Relaxed point defects in SrAu2GeSe4 (I222)

Each is one defect in a periodic cell, named by the atoms that it adds and removes. Nearby atoms may have rearranged, and its site needn't be the most stable one. Unless it was free, the lattice is the bulk crystal's, which may come from another functional.

One Au vacancy (Au11Ge6Se24Sr6, charge -1), loosely relaxed in r2SCAN:
47
Lattice="0 7.8069 8.4153 10.0088 3.9035 4.2077 -3.3363 11.7104 -4.2077" pbc="T T T"
Se 1.344 12.942 -1.659
Se -1.535 10.351 -1.457
Sr 0.068 7.8 -0.501
Au 3.283 13.083 -0.182
Ge 0.013 3.929 -0.072
Ge -0.004 11.676 -0.149
Au 3.363 10.116 -0.005
Sr 6.607 15.574 0.089
Se 1.246 10.156 1.213
Se 1.34 2.501 1.283
Se -1.166 13.182 1.289
Se 5.178 13.07 1.368
Se 2.045 6.566 2.668
Se 4.769 16.943 2.798
Se 4.61 9.346 2.946
Se 2.071 14.137 2.945
Se -2.053 17.016 2.854
Sr 3.315 3.848 3.728
Au 0.058 6.332 4.052
Au 6.63 6.326 4.208
Ge 3.302 7.817 4.244
Au 0.008 17.103 4.165
Au 6.786 17.154 4.171
Au 0.073 9.33 4.34
Au 6.617 9.372 4.333
Ge 3.389 15.611 4.258
Au 0.082 14.127 4.381
Au 6.637 14.163 4.361
Sr 3.365 11.754 4.681
Se 4.602 6.267 5.546
Se 8.743 9.316 5.514
Se 2.05 17.159 5.497
Se 2.02 9.098 5.788
Se 4.69 14.356 5.817
Se 5.223 10.533 7.015
Se 1.507 13.001 7.024
Se 5.436 17.974 7.123
Se 8.04 13.373 7.22
Sr 6.542 7.856 7.877
Ge 6.734 11.738 8.387
Ge 6.635 19.519 8.463
Au 3.325 11.679 8.88
Sr 6.526 15.637 8.936
Se 8.04 10.127 9.608
Se 5.287 12.93 9.865
Se 8.047 18.215 9.915
Se 8.608 14.233 11.223

One interstitial Au atom (Au13Ge6Se24Sr6, charge +3), relaxed in r2SCAN:
49
Lattice="0 7.8069 8.4153 10.0088 3.9035 4.2077 -3.3363 11.7104 -4.2077" pbc="T T T"
Se 1.357 13.001 -1.489
Se -1.406 10.332 -1.327
Ge 0.011 3.896 -0.144
Sr 0.123 7.777 -0.108
Au 3.378 10.253 -0.06
Ge -0.004 11.698 0.01
Au 3.296 13.146 -0.016
Sr 6.208 15.699 0.341
Se 1.333 2.49 1.308
Se 1.393 10.312 1.382
Se -1.278 13.133 1.406
Se 5.192 13.062 1.53
Se 1.881 6.428 2.536
Se 4.728 9.138 2.551
Se 1.918 14.444 2.747
Se 4.635 17.148 2.935
Se -2.045 17.151 2.857
Sr 3.227 3.832 3.831
Ge 3.371 7.706 3.888
Sr 3.345 11.797 3.861
Au 6.696 9.182 3.997
Au 0.047 6.342 4.148
Au 6.668 6.296 4.077
Au -0.014 9.235 4.125
Au -0.021 14.375 4.22
Au 6.65 14.177 4.328
Ge 3.315 15.639 4.258
Au -0.044 17.147 4.307
Au 6.693 17.087 4.255
Sr 3.533 19.49 4.756
Se 4.583 6.27 5.344
Se 2.132 9.241 5.302
Se 8.672 9.18 5.435
Se 4.603 14.175 5.644
Se -1.917 14.388 5.747
Se 1.956 16.956 5.746
Se 1.396 12.957 6.793
Se 5.515 10.037 7.137
Se 7.919 13.102 7.059
Se 5.487 18.129 7.101
Au 2.52 7.764 7.358
Au 3.397 12.904 8.198
Au 3.388 10.133 8.375
Ge 6.741 11.59 8.479
Ge 6.651 19.603 8.568
Sr 6.748 15.571 8.7
Se 5.235 12.881 9.802
Se 8.217 10.401 9.952
Se 8.679 14.179 11.112

One interstitial Au atom (Au13Ge6Se24Sr6, charge +1), relaxed in r2SCAN:
49
Lattice="0 7.8069 8.4153 10.0088 3.9035 4.2077 -3.3363 11.7104 -4.2077" pbc="T T T"
Se -1.379 10.409 -1.543
Se 1.324 13.104 -1.351
Sr 0.159 7.792 -0.596
Ge 0.033 3.962 -0.191
Au 3.318 10.165 0.025
Ge -0.033 11.657 -0.025
Au 3.346 13.125 0.008
Sr -0.041 15.643 0.164
Se 1.171 2.498 1.317
Se 1.241 10.12 1.317
Se 5.4 13.12 1.323
Se -1.387 12.967 1.411
Se 5.141 5.137 1.664
Se 1.93 14.414 2.567
Se -1.937 16.963 2.724
Se 2.01 6.471 2.827
Se 4.639 17.151 2.843
Se 4.694 9.295 2.861
Sr 2.992 11.756 3.792
Au 0.005 14.119 4.035
Au 6.638 14.083 4.071
Ge 3.345 15.604 4.093
Au 6.667 6.501 4.215
Ge 3.34 7.838 4.241
Au -0.016 9.321 4.165
Au 6.759 9.387 4.21
Au 6.644 17.026 4.214
Au 0.01 17.084 4.189
Au 0.039 6.398 4.262
Sr 3.427 19.488 4.731
Au 7.421 11.733 5.358
Se 4.576 14.021 5.398
Se 8.863 9.391 5.499
Se -1.917 14.172 5.54
Se 1.996 9.305 5.552
Se 2 16.893 5.596
Se 4.718 6.534 5.673
Se 1.52 12.987 6.808
Se 5.335 18.065 7.058
Se 5.403 10.132 7.34
Se 7.772 13.257 7.329
Sr 0.046 7.856 8.137
Au 3.355 13.067 8.417
Ge 6.725 19.501 8.38
Au 3.27 10.113 8.527
Ge 6.599 11.644 8.726
Sr 6.319 15.639 8.876
Se 8.164 10.374 10.018
Se 8.548 14.364 11.093

One interstitial Au atom (Au13Ge6Se24Sr6, charge +2, atomic moments summing to 0.8 μB), relaxed in r2SCAN:
49
Lattice="0 7.8069 8.4153 10.0088 3.9035 4.2077 -3.3363 11.7104 -4.2077" pbc="T T T"
Se 1.387 13.019 -1.47
Se -1.402 10.344 -1.355
Sr 0.115 7.767 -0.164
Ge 0.014 3.895 -0.133
Au 3.377 10.221 -0.034
Ge -0.003 11.706 -0.009
Au 3.318 13.147 0.016
Sr 6.193 15.684 0.347
Se 1.329 2.471 1.306
Se 1.362 10.285 1.358
Se -1.271 13.157 1.378
Se 5.221 13.022 1.547
Se 1.869 6.463 2.534
Se 4.748 9.143 2.589
Se 1.92 14.453 2.705
Se -2.094 17.161 2.875
Se 4.635 17.18 2.925
Sr 3.197 3.845 3.783
Sr 3.303 11.797 3.82
Ge 3.377 7.706 3.902
Au 6.703 9.197 4.048
Au 6.674 6.263 4.09
Au -0.01 9.266 4.149
Au 0.046 6.352 4.156
Au -0.003 14.328 4.197
Ge 3.317 15.648 4.22
Au 6.7 17.124 4.234
Au 6.661 14.168 4.307
Au -0.049 17.148 4.271
Sr 3.536 19.498 4.787
Se 4.574 6.235 5.335
Se 2.147 9.255 5.304
Se 8.695 9.185 5.458
Se 4.593 14.16 5.587
Se -1.892 14.328 5.731
Se 1.948 16.952 5.703
Se 1.405 12.955 6.809
Se 7.92 13.12 7.081
Se 5.476 18.098 7.115
Se 5.521 10.044 7.154
Au 2.491 7.775 7.362
Au 3.387 12.947 8.236
Au 3.396 10.13 8.395
Ge 6.732 11.605 8.492
Ge 6.677 19.562 8.57
Sr 6.742 15.565 8.738
Se 5.235 12.907 9.82
Se 8.214 10.415 9.961
Se 8.683 14.176 11.127

One interstitial Ge atom (Au12Ge7Se24Sr6, charge +2), relaxed in r2SCAN:
49
Lattice="0 7.8069 8.4153 10.0088 3.9035 4.2077 -3.3363 11.7104 -4.2077" pbc="T T T"
Se -1.384 10.365 -1.567
Se 1.322 13.03 -1.49
Sr 0.307 7.831 -0.754
Ge 0.13 4.023 -0.177
Ge 0.003 11.638 -0.081
Au 3.299 13.082 -0.066
Au 3.372 10.136 -0.028
Sr -0.011 15.596 0.048
Se 1.269 10.069 1.232
Se 1.345 2.61 1.306
Se -1.338 12.936 1.377
Se 5.265 13.037 1.386
Se 5.156 5.207 1.689
Se 1.848 14.357 2.523
Se 4.777 16.964 2.687
Se 1.969 6.428 2.864
Se 4.605 9.26 2.884
Se -1.926 17.102 2.888
Sr 2.707 11.637 3.783
Ge 3.372 15.51 3.946
Au 6.674 13.916 4.085
Au -0.025 14.168 4.077
Sr 9.938 3.973 4.242
Au 6.694 9.387 4.16
Au 6.69 16.887 4.177
Au 0.117 17.117 4.235
Au 0.024 6.377 4.327
Au 6.718 6.521 4.286
Ge 3.322 7.757 4.292
Au 0.022 9.317 4.314
Sr 3.749 19.465 4.604
Ge 6.862 11.689 5.331
Se 4.528 13.886 5.314
Se 8.876 9.515 5.362
Se 2.209 16.912 5.486
Se -1.902 14.26 5.633
Se 4.725 6.436 5.682
Se 2.024 9.184 5.687
Se 1.597 13 6.768
Se 5.442 18.079 7.073
Se 5.574 10.256 7.308
Se 7.86 13.33 7.393
Au 3.362 10.253 8.359
Au 3.42 13.167 8.394
Ge 6.738 19.562 8.446
Ge 6.703 11.764 8.821
Sr 6.421 15.69 8.98
Se 8.179 10.415 10.11
Se 8.609 14.417 11.177

Se in place of one Au atom (Au11Ge6Se25Sr6, charge +1), loosely relaxed in r2SCAN:
48
Lattice="0 7.8069 8.4153 10.0088 3.9035 4.2077 -3.3363 11.7104 -4.2077" pbc="T T T"
Se -1.398 10.392 -1.376
Se 1.199 13.262 -1.306
Au 3.313 10.293 0.015
Au 3.287 13.248 -0.046
Ge -0.09 4.003 0.096
Ge -0.065 11.77 0.053
Sr -0.289 15.562 0.3
Sr -0.521 7.948 0.35
Au 3.197 5.107 0.675
Se 1.253 2.5 1.315
Se 1.306 10.34 1.405
Se 5.277 13.132 1.37
Se -1.517 13.009 1.51
Se 2.091 6.638 2.517
Se 4.786 9.114 2.564
Se 4.672 16.869 2.685
Se 1.858 14.228 2.803
Se -1.965 17.089 2.867
Sr 3.389 11.672 3.754
Au 6.83 6.26 3.93
Au 0.146 6.218 3.957
Sr 9.763 3.934 4.137
Ge 3.563 7.749 4.074
Au 6.622 9.288 4.14
Ge 3.319 15.543 4.176
Au 6.609 17.041 4.156
Au 0.072 17.139 4.207
Au 0.217 9.182 4.275
Au 6.635 14.073 4.257
Au 0.012 14.157 4.382
Se 4.853 6.249 5.396
Se 2.301 9.112 5.536
Se 4.56 14.023 5.559
Se 2.084 17.026 5.573
Se 8.423 9.07 5.765
Se 5.549 10.485 6.783
Se 5.367 18.109 7.1
Se 8.115 13.204 7.247
Se 1.285 13.457 7.495
Sr 6.59 7.724 8.132
Se 3.316 10.62 8.144
Ge 6.806 11.594 8.44
Ge 6.696 19.54 8.457
Sr 6.743 15.665 8.656
Se 8.203 10.074 9.67
Se 8.047 18.247 9.972
Se 5.451 12.77 10.069
Se 8.841 14.422 11.015

Se in place of one Au atom (Au11Ge6Se25Sr6, charge -1), relaxed in r2SCAN:
48
Lattice="0 7.8069 8.4153 10.0088 3.9035 4.2077 -3.3363 11.7104 -4.2077" pbc="T T T"
Se 1.474 13.031 -1.26
Se -1.301 10.346 -1.213
Ge -0.019 3.849 0.064
Au 3.36 10.304 0.124
Ge 0.043 11.748 0.156
Au 3.424 13.271 0.173
Sr -0.069 7.802 0.278
Se 1.202 2.307 1.375
Se 5.502 13.247 1.444
Se -1.301 13.303 1.357
Se 1.399 10.373 1.583
Se 1.852 6.535 2.642
Se 4.75 9.076 2.686
Se -1.906 16.963 2.773
Se 2.023 14.258 2.928
Se 4.502 17.209 3.061
Sr 3.169 3.857 3.439
Sr 3.528 11.715 3.981
Ge 3.344 7.737 4.091
Au 6.667 6.204 4.157
Au -0.015 6.328 4.192
Au 6.658 9.188 4.199
Au 0.124 9.351 4.214
Au 6.646 17.199 4.248
Au 0.006 14.057 4.277
Au 6.678 14.228 4.349
Au -0.016 17.05 4.308
Ge 3.281 15.658 4.381
Sr 2.786 19.586 4.471
Se 4.544 6.099 5.368
Se 2.155 9.23 5.527
Se 8.576 9.054 5.702
Se 4.659 14.201 5.707
Se 1.855 16.881 5.862
Se 5.575 10.368 6.833
Se 8.128 13.187 7.044
Se 5.248 18.283 7.002
Se 1.269 13.159 7.17
Sr 0.026 7.844 7.965
Sr 6.522 15.666 8.201
Se 3.603 10.035 8.337
Ge 6.773 11.734 8.37
Au 3.365 13.02 8.42
Ge 6.703 19.566 8.405
Se 5.413 13.125 9.741
Se 8.017 10.281 9.821
Se 7.942 18.029 9.763
Se 8.629 14.316 11.155

Se in place of one Au atom (Au11Ge6Se25Sr6, charge -2, atomic moments summing to 0.7 μB), loosely relaxed in r2SCAN:
48
Lattice="0 7.8069 8.4153 10.0088 3.9035 4.2077 -3.3363 11.7104 -4.2077" pbc="T T T"
Se 1.461 13.013 -1.272
Se -1.261 10.279 -1.195
Ge -0.07 3.871 0.069
Au 3.392 10.328 0.117
Au 3.429 13.3 0.131
Ge 0.065 11.709 0.161
Sr -0.146 7.783 0.477
Se 1.155 2.301 1.349
Se 5.561 13.398 1.313
Se -1.274 13.252 1.373
Se 1.437 10.374 1.593
Se 1.808 6.43 2.595
Se 4.758 9.134 2.595
Se -1.848 16.917 2.675
Se 2.085 14.164 2.963
Se 4.541 17.17 3.069
Sr 3.14 3.844 3.518
Sr 3.669 11.686 4.005
Au 6.667 6.155 4.165
Au -0.033 6.348 4.178
Ge 3.329 7.728 4.162
Au 6.605 9.168 4.167
Au 0.085 9.382 4.155
Au 0.039 17.042 4.222
Au 0.034 14.06 4.275
Au 6.691 14.191 4.331
Au 6.679 17.157 4.258
Ge 3.306 15.628 4.384
Sr 2.846 19.546 4.466
Se 4.62 5.928 5.45
Se 2.05 9.483 5.55
Se 8.474 9.003 5.731
Se 4.698 14.214 5.735
Se 1.866 16.866 5.834
Se 5.55 10.328 6.869
Se 5.28 18.287 6.991
Se 8.026 13.237 7.075
Se 1.191 13.243 7.22
Sr 0.214 7.939 7.683
Se 3.544 10.015 8.358
Ge 6.726 11.729 8.39
Au 3.315 13.028 8.409
Sr 6.468 15.703 8.441
Ge 6.724 19.626 8.358
Se 8.007 10.304 9.827
Se 5.338 13.074 9.773
Se 7.973 18.133 9.754
Se 8.583 14.362 11.127

Se in place of one Ge atom (Au12Ge5Se25Sr6, charge +2), loosely relaxed in r2SCAN:
48
Lattice="0 7.8069 8.4153 10.0088 3.9035 4.2077 -3.3363 11.7104 -4.2077" pbc="T T T"
Se 1.245 13.126 -1.373
Se -1.38 10.29 -1.338
Au 3.32 13.243 -0.095
Se -0.082 3.766 -0.04
Sr -0.137 7.765 0.111
Au 3.346 10.236 0.077
Ge 0.004 11.635 0.054
Sr 0.146 15.581 0.367
Se 1.271 2.137 1.217
Se 5.366 13.229 1.246
Se 1.372 10.236 1.48
Se -1.324 13.022 1.469
Se -1.99 16.913 2.581
Se 1.972 14.296 2.82
Se 2.192 6.478 2.92
Se 4.657 17.16 2.955
Se 5.144 9.225 3.205
Sr 3.38 11.727 3.943
Au 0.001 6.404 4.115
Au 6.779 6.355 4.108
Au -0.057 17.093 4.082
Au 0.032 9.219 4.239
Au 6.615 14.116 4.248
Au -0.022 14.152 4.233
Ge 3.313 15.684 4.25
Ge 3.558 7.834 4.345
Au 6.687 17.084 4.3
Sr 2.979 19.511 4.305
Au 6.891 9.315 5.046
Se 2.036 9.162 5.645
Se 4.583 14.167 5.6
Se 4.918 6.403 5.719
Se 1.818 16.921 5.659
Se 9.044 9.09 6.199
Se 5.203 10.57 6.88
Se 8.107 13.12 6.929
Se 5.174 18.26 6.914
Se 1.263 13.044 7.02
Sr 6.596 15.695 7.977
Ge 6.637 11.83 8.303
Ge 6.635 19.528 8.308
Au 3.316 10.146 8.351
Au 3.25 13.162 8.404
Se 7.927 10.294 9.642
Se 5.331 13.231 9.69
Se 7.907 18.071 9.719
Se 8.605 14.297 10.911
Sr 9.873 11.631 12.066

Au in place of one Se atom (Au13Ge6Se23Sr6, charge -1), relaxed in r2SCAN:
48
Lattice="0 7.8069 8.4153 10.0088 3.9035 4.2077 -3.3363 11.7104 -4.2077" pbc="T T T"
Se -1.306 10.343 -1.407
Se 1.601 13.002 -1.402
Sr 0.043 7.758 -0.156
Ge 0.095 11.722 -0.06
Au 3.391 10.137 0.05
Au 3.515 13.086 0.089
Ge -0.097 3.624 0.174
Se -1.203 13.222 1.292
Se 1.327 10.242 1.365
Se 5.487 13.066 1.507
Au 1.411 2.204 1.703
Se 4.837 16.959 2.64
Se 1.946 6.538 2.769
Se 2.092 14.24 2.796
Se -1.971 16.928 2.829
Se 4.511 9.419 2.984
Sr 3.426 3.848 3.84
Ge 3.437 15.682 4.144
Au 6.805 17.15 4.083
Au -0.054 6.353 4.152
Au 6.5 6.355 4.192
Au 0.053 17.14 4.19
Ge 3.226 7.867 4.28
Au -0.043 9.349 4.326
Au 6.583 9.382 4.258
Au 0.148 14.165 4.259
Au 6.756 14.179 4.278
Sr 3.114 11.833 4.661
Se 2.158 17.231 5.43
Se 4.529 6.356 5.609
Se 8.617 9.333 5.582
Se 4.735 14.354 5.646
Se -1.827 14.234 5.698
Se 1.89 9.144 5.795
Se 5.237 10.52 6.935
Se 1.212 12.929 7.027
Se 7.946 13.344 7.16
Se 5.459 17.99 7.155
Sr 6.649 7.888 7.756
Ge 6.633 11.78 8.403
Au 3.15 12.922 8.467
Ge 6.762 19.462 8.504
Au 3.568 10.017 8.719
Sr 6.527 15.644 8.915
Se 7.913 10.193 9.69
Se 5.16 13.012 9.857
Se 8.39 14.218 11.088
Sr 9.788 11.654 12.343

Ge in place of one Au atom (Au11Ge7Se24Sr6, charge +3), relaxed in r2SCAN:
48
Lattice="0 7.8069 8.4153 10.0088 3.9035 4.2077 -3.3363 11.7104 -4.2077" pbc="T T T"
Se -1.398 10.592 -1.541
Se 1.28 13.327 -1.339
Sr -0.247 7.925 -0.448
Ge -0.048 3.836 -0.108
Ge -0.021 11.807 -0.021
Au 3.31 13.218 0.019
Sr 6.281 15.553 0.002
Au 3.299 10.219 0.056
Sr -0.033 15.7 0.492
Se 1.548 2.38 1.029
Se 1.219 10.21 1.312
Se 5.259 13.021 1.474
Se -1.382 13.063 1.495
Se 1.848 14.358 2.804
Se 4.659 17.07 2.912
Se 2.198 6.491 3.02
Se 4.891 9.187 3.029
Se -1.996 17.04 2.97
Sr 3.138 11.674 3.531
Au 6.712 14.125 4.136
Ge 3.361 15.541 4.243
Au 0.141 6.384 4.32
Au 0.057 9.306 4.261
Au 6.672 17.113 4.255
Au 6.714 6.374 4.364
Ge 3.587 7.797 4.413
Au -0.042 14.094 4.361
Au 0.004 17.027 4.389
Au 6.866 9.375 4.495
Sr 3.206 19.431 4.586
Se 4.659 13.927 5.446
Se 9.035 9.293 5.609
Se 1.979 9.067 5.806
Se 2.015 16.805 5.78
Se 4.839 6.467 5.916
Se 1.556 12.733 6.736
Se 5.287 10.316 6.965
Se 8.138 13.018 6.958
Se 5.274 18.156 7.049
Ge 2.95 10.723 7.523
Sr 6.723 15.573 8.135
Au 3.395 13.164 8.338
Ge 6.716 11.741 8.394
Ge 6.646 19.479 8.483
Se 8.04 10.303 9.771
Se 5.35 13.12 9.776
Se 7.922 17.99 9.895
Se 8.522 14.263 11.16

Ge in place of one Au atom (Au11Ge7Se24Sr6, charge +1), relaxed in r2SCAN:
48
Lattice="0 7.8069 8.4153 10.0088 3.9035 4.2077 -3.3363 11.7104 -4.2077" pbc="T T T"
Se -1.308 10.428 -1.463
Se 1.162 13.373 -1.181
Ge -0.024 3.886 -0.148
Sr -0.176 7.849 -0.09
Au 3.32 10.321 0.008
Au 3.318 13.302 -0.017
Ge -0.062 11.715 0.088
Sr -0.043 15.657 0.794
Se 1.153 2.242 1.071
Se 1.339 10.288 1.419
Se 5.289 13.145 1.402
Se -1.514 13.01 1.483
Se 4.726 16.798 2.619
Se 4.64 9.194 2.896
Se 1.909 14.139 2.873
Se 2.179 6.171 3.007
Se -1.961 17.075 2.95
Au 6.707 6.409 4.096
Au 0.052 9.116 4.119
Au 6.722 14.054 4.145
Sr 3.198 11.607 4.236
Ge 3.376 15.539 4.15
Au 6.597 17.002 4.155
Au 0.081 6.161 4.257
Ge 3.389 7.746 4.331
Au 6.642 9.36 4.299
Au -0.067 14.13 4.308
Au 0.076 17.109 4.297
Se 4.704 14.083 5.533
Se 2.171 17.034 5.546
Se 8.723 9.175 5.572
Se 4.896 6.494 5.735
Se 1.935 9.077 5.685
Se 8.114 12.93 6.837
Se 1.393 13.167 6.991
Se 5.303 18.239 7.003
Se 5.091 10.252 7.227
Sr 6.929 7.721 8.048
Sr 6.859 15.656 8.111
Ge 6.717 11.652 8.284
Au 3.453 13.303 8.28
Ge 6.647 19.538 8.475
Ge 3.559 10.928 9.291
Se 5.545 13.263 9.632
Se 7.986 10.184 9.704
Se 7.929 18.097 9.887
Se 8.564 14.446 10.943
Sr 9.561 11.699 12.191

Ge in place of one Au atom (Au11Ge7Se24Sr6, charge +2, atomic moments summing to 0.7 μB), relaxed in r2SCAN:
48
Lattice="0 7.8069 8.4153 10.0088 3.9035 4.2077 -3.3363 11.7104 -4.2077" pbc="T T T"
Se -1.378 10.489 -1.541
Se 1.119 13.539 -1.184
Sr -0.081 7.905 -0.288
Ge 0.002 3.91 -0.119
Au 3.316 13.303 -0.112
Au 3.228 10.342 -0.013
Ge -0.161 11.806 0.012
Sr -0.092 15.766 0.792
Se 1.241 2.346 1.211
Se 1.227 10.393 1.355
Se -1.617 13.089 1.402
Se 5.232 13.09 1.376
Se 4.634 16.723 2.536
Se 1.854 14.125 2.849
Se 2.254 6.312 2.952
Se 4.664 9.333 2.997
Se -2.008 17.024 2.964
Au 6.536 17.03 4.013
Au 6.704 14.078 4.136
Ge 3.328 15.498 4.143
Au 0.179 6.176 4.229
Au 6.7 6.491 4.178
Au 0.051 9.154 4.157
Sr 3.078 11.655 4.296
Au -0.11 14.077 4.299
Au 0.038 17.056 4.296
Ge 3.404 7.843 4.367
Au 6.671 9.441 4.417
Se 4.703 14.094 5.549
Se 2.144 17.022 5.528
Se 8.822 9.269 5.579
Se 1.907 9.102 5.747
Se 4.864 6.569 5.789
Se 8.132 12.933 6.861
Se 1.469 13.104 6.986
Se 5.244 18.168 7.025
Se 5.265 10.159 7.131
Sr 7.095 7.658 8.086
Sr 6.797 15.579 8.097
Ge 6.83 11.571 8.303
Au 3.489 13.128 8.347
Ge 6.605 19.472 8.482
Ge 3.666 10.701 9.127
Se 8.108 10.138 9.726
Se 5.519 12.995 9.747
Se 7.891 18.013 9.882
Se 8.574 14.412 11.044
Sr 9.662 11.684 12.326

One Se vacancy (Au12Ge6Se23Sr6, charge -2), loosely relaxed in r2SCAN+rVV10:
47
Lattice="0 7.7509 8.1754 0 -7.7509 8.1754 9.9986 -3.8755 4.0877" pbc="T T T"
Sr 0.026 -0.087 0.185
Se 2.085 -1.624 2.686
Au 0.192 1.627 3.395
Ge 3.286 0.115 3.813
Au 6.618 -1.323 4.087
Au 0.171 -1.437 4.165
Sr 3.224 -3.885 4.758
Se 2.017 1.693 5.045
Se 4.582 -1.109 5.423
Se 7.986 -2.612 6.514
Se 1.284 5.283 6.782
Se 1.281 -2.565 6.901
Se 5.443 -5.434 7.075
Sr 6.748 0.061 7.596
Au 3.371 -2.744 8.142
Au 3.312 2.423 8.135
Ge 6.815 -3.931 8.167
Ge 0.03 3.834 8.19
Sr 0.006 -0.046 8.396
Sr 7.077 -7.737 8.558
Ge 0.172 -4.032 8.644
Au 2.075 -5.596 9.213
Se 5.451 -2.384 9.381
Se 7.931 2.34 9.423
Se 1.394 2.511 9.642
Se 8.265 -5.051 9.723
Se 4.438 -6.44 10.268
Se 8.806 -1.486 10.84
Se 2.034 -1.411 10.847
Se 4.526 1.629 11.049
Se 8.742 -9.192 11.06
Au 6.318 -6.052 11.906
Sr 3.862 -3.814 11.919
Au 6.741 -1.52 12.166
Ge 3.325 0.008 12.341
Au 6.614 1.467 12.314
Au 0.041 1.354 12.513
Se 8.279 -6.232 13.425
Se 4.787 -1.389 13.62
Se 8.61 1.242 13.701
Se 2.009 1.164 13.983
Se 5.229 -5.15 14.828
Se 8.137 -2.437 15.033
Au 9.918 -5.485 16.149
Ge 6.666 -3.869 16.273
Au 3.353 -2.37 16.273
Se 5.365 -2.477 17.688

One Se vacancy (Au12Ge6Se23Sr6, charge -1, atomic moments summing to 0.6 μB), relaxed in r2SCAN+rVV10:
47
Lattice="0 7.7509 8.1754 0 -7.7509 8.1754 9.9986 -3.8755 4.0877" pbc="T T T"
Sr 0.137 -0.066 0.296
Se 2.085 -1.63 2.721
Au 0.14 1.594 3.511
Ge 3.268 0.091 3.882
Au 0.124 -1.472 4.144
Au 6.605 -1.399 4.072
Sr 3.339 -3.895 4.759
Se 1.987 1.636 5.133
Se 4.614 -1.112 5.465
Se 7.968 -2.601 6.544
Se 1.285 5.322 6.766
Se 1.286 -2.555 6.869
Se 5.347 -5.394 7.037
Sr 6.735 0.026 7.733
Ge 6.753 -3.938 8.15
Au 3.336 2.413 8.053
Ge 0.029 3.839 8.14
Au 3.33 -2.728 8.192
Sr 0.002 -0.023 8.337
Sr 6.981 -7.739 8.353
Ge 0.101 -4.045 8.441
Au 1.985 -5.336 9.435
Se 5.414 -2.432 9.435
Se 7.962 2.372 9.409
Se 1.418 2.508 9.561
Se 8.192 -5.108 9.675
Se 4.418 -6.407 10.373
Se 8.771 -1.461 10.792
Se 2.096 -1.404 10.892
Se 8.713 -9.281 11.001
Se 4.534 1.62 11.02
Au 6.425 -6.209 11.913
Sr 3.853 -3.786 12.112
Au 6.73 -1.464 12.157
Au 6.629 1.511 12.285
Ge 3.354 0.041 12.369
Au 0.044 1.369 12.402
Se 8.396 -6.341 13.473
Se 4.831 -1.305 13.685
Se 8.629 1.265 13.665
Se 1.969 1.211 13.929
Se 5.3 -5.18 14.788
Se 8.136 -2.462 14.94
Au 9.969 -5.473 16.172
Ge 6.695 -3.866 16.242
Au 3.352 -2.385 16.26
Se 5.374 -2.489 17.653

One Sr vacancy (Au12Ge6Se24Sr5, charge -2), relaxed in r2SCAN+rVV10:
47
Lattice="0 7.7509 8.1754 0 -7.7509 8.1754 9.9986 -3.8755 4.0877" pbc="T T T"
Se 2.183 -1.645 2.804
Au 0.006 -1.506 3.934
Au 0.06 1.436 3.87
Au 6.704 -1.444 4.004
Ge 3.343 -0.078 4.157
Sr 3.497 -3.901 4.574
Se 1.89 1.246 5.494
Se 4.861 -1.255 5.597
Se 1.273 -2.452 6.719
Se 7.87 -2.285 6.848
Se 1.283 5.292 6.752
Se 5.434 -5.339 6.888
Au 3.324 -2.404 8.057
Au 3.36 2.343 8.093
Au 3.352 -5.342 8.179
Ge 6.677 -3.783 8.237
Ge 0.017 3.884 8.165
Sr 7.001 -7.77 8.297
Sr 6.458 0.054 8.405
Se 1.389 2.465 9.53
Se 8.028 2.505 9.532
Se 1.37 -5.152 9.601
Se 8.126 -5.114 9.586
Se 5.194 -2.558 9.646
Se 8.708 -9.185 10.8
Se 8.679 -1.4 10.835
Se 1.98 -1.329 10.762
Se 4.493 -6.314 10.878
Se 4.664 1.53 10.905
Au 6.635 -6.248 12.066
Ge 9.977 -7.775 12.224
Au 0.005 -1.495 12.191
Au 6.642 -1.539 12.173
Ge 3.313 0.04 12.208
Sr 2.994 -3.879 12.319
Sr 9.98 -3.861 12.27
Au 6.675 1.411 12.306
Se 8.594 -6.362 13.553
Se 4.633 -1.416 13.561
Se 8.647 1.242 13.74
Se 1.962 1.301 13.678
Se 5.348 -5.306 14.856
Se 8.008 -2.509 14.859
Au 3.336 -2.458 16.244
Ge 6.685 -3.917 16.268
Au 9.992 -2.42 16.305
Se 5.356 -2.495 17.629

One Au vacancy (Au11Ge6Se24Sr6, charge -1), relaxed in r2SCAN+rVV10:
47
Lattice="0 7.7509 8.1754 0 -7.7509 8.1754 9.9986 -3.8755 4.0877" pbc="T T T"
Se 2.131 -1.583 2.807
Au 0.275 1.655 3.466
Au 6.662 -1.516 4.146
Au 0.045 -1.369 4.054
Ge 3.336 0.02 4.119
Sr 9.991 -3.888 4.494
Sr 3.567 -3.901 4.631
Se 1.87 1.363 5.412
Se 4.75 -1.19 5.628
Se 1.259 -2.584 6.736
Se 1.254 5.426 6.833
Se 7.853 -2.347 6.889
Se 5.317 -5.38 6.982
Au 3.337 2.413 8.024
Au 3.284 -2.548 8.09
Ge 0.002 -3.964 8.237
Ge 6.61 -3.896 8.219
Sr 6.849 -7.706 8.35
Sr 6.49 0.047 8.427
Se 1.572 -5.213 9.505
Se 1.366 2.483 9.472
Se 8.121 -5.104 9.639
Se 5.177 -2.592 9.63
Se 8.02 2.551 9.576
Se 8.706 -1.347 10.73
Se 4.573 -6.357 10.782
Se 1.949 -1.321 10.778
Se 4.572 1.509 10.894
Se 8.694 -9.324 10.965
Au 6.658 -6.341 12.087
Sr 3.178 -3.884 12.098
Au 6.686 -1.495 12.1
Sr 9.957 -3.879 12.18
Ge 9.982 0.011 12.229
Ge 3.306 -0.004 12.254
Au 0.054 1.478 12.285
Au 6.572 1.469 12.306
Se 4.699 -1.457 13.536
Se 8.602 -6.397 13.599
Se 8.577 1.266 13.704
Se 2.015 1.305 13.766
Se 5.394 -5.258 14.886
Se 8.048 -2.42 14.943
Au 9.974 -5.354 16.294
Ge 6.686 -3.841 16.307
Au 3.332 -2.381 16.298
Se 5.332 -2.477 17.702
